Relaxed structures: R-3c Ga2O3(0001) on P42/mbc SeO2(100)

2 cells of Ga2O3(0001) on 1 of SeO2(100), with [1-210] along [001]; the film is strained by +1.5% and −4.5% in the plane and +1.3% along its normal. The learned potential PET-MAD placed the film on the substrate, for up to three pairs of terminations. DFT then relaxed up to 6 Å on each side of the interface, with the rest of the substrate held and the rest of the film rigid, and the same atoms of each slab alone.

The strained slab of R-3c Ga2O3(0001) alone (32 Ga and 48 O atoms), relaxed in r2SCAN+rVV10:
80
Lattice="5.0592 0 0 0 8.2437 0 0 0 30.24" pbc="T T F"
Ga 2.527 3.587 7.044
Ga 5.057 7.709 7.044
O 1.01 0.904 7.172
O 3.44 2.089 7.192
O 0.769 3.65 7.168
O 3.54 5.026 7.172
O 0.911 6.211 7.192
O 3.299 7.771 7.168
Ga 0.035 2.204 8.101
Ga 2.565 6.325 8.101
Ga 2.579 0.857 8.436
Ga 0.049 4.979 8.436
O 4.335 0.941 9.442
O 1.626 2.219 9.43
O 1.804 5.063 9.442
O 4.156 6.341 9.43
O 4.345 3.51 9.469
O 1.815 7.632 9.468
Ga 2.598 3.576 10.33
Ga 0.068 7.698 10.33
Ga 0.042 2.259 10.868
Ga 2.571 6.381 10.868
O 0.826 0.759 11.733
O 3.364 2.355 11.717
O 1.056 3.608 11.723
O 3.356 4.881 11.733
O 0.834 6.477 11.717
O 3.586 7.73 11.723
Ga 2.575 0.854 12.57
Ga 0.045 4.975 12.57
Ga 2.601 3.645 13.135
Ga 0.071 7.767 13.135
O 4.118 0.876 13.985
O 1.82 2.137 13.994
O 4.35 3.737 13.975
O 1.589 4.997 13.985
O 4.349 6.258 13.994
O 1.82 7.859 13.975
Ga 0.071 2.228 14.836
Ga 2.601 6.349 14.836
Ga 2.575 0.897 15.401
Ga 0.045 5.019 15.401
O 0.825 0.988 16.242
O 3.355 5.11 16.242
O 3.587 2.249 16.252
O 0.826 3.511 16.261
O 1.058 6.371 16.252
O 3.355 7.633 16.261
Ga 2.575 3.601 17.103
Ga 0.045 7.723 17.103
Ga 0.071 2.272 17.668
Ga 2.601 6.393 17.668
O 4.349 0.763 18.527
O 1.82 2.363 18.509
O 4.118 3.624 18.518
O 1.82 4.885 18.527
O 4.35 6.485 18.509
O 1.589 7.745 18.518
Ga 2.602 0.859 19.37
Ga 0.073 4.981 19.37
Ga 2.576 3.661 19.923
Ga 0.047 7.783 19.923
O 1.022 0.9 20.81
O 3.369 2.171 20.797
O 0.828 3.729 20.774
O 3.552 5.022 20.81
O 0.839 6.293 20.797
O 3.358 7.851 20.774
Ga 0.067 2.26 21.806
Ga 2.597 6.381 21.806
Ga 2.609 0.914 22.143
Ga 0.08 5.036 22.143
O 4.265 1.027 23.051
O 1.634 2.213 23.077
O 4.401 3.589 23.072
O 1.735 5.149 23.051
O 4.163 6.335 23.077
O 1.872 7.71 23.072
Ga 2.645 3.651 23.238
Ga 0.116 7.773 23.238
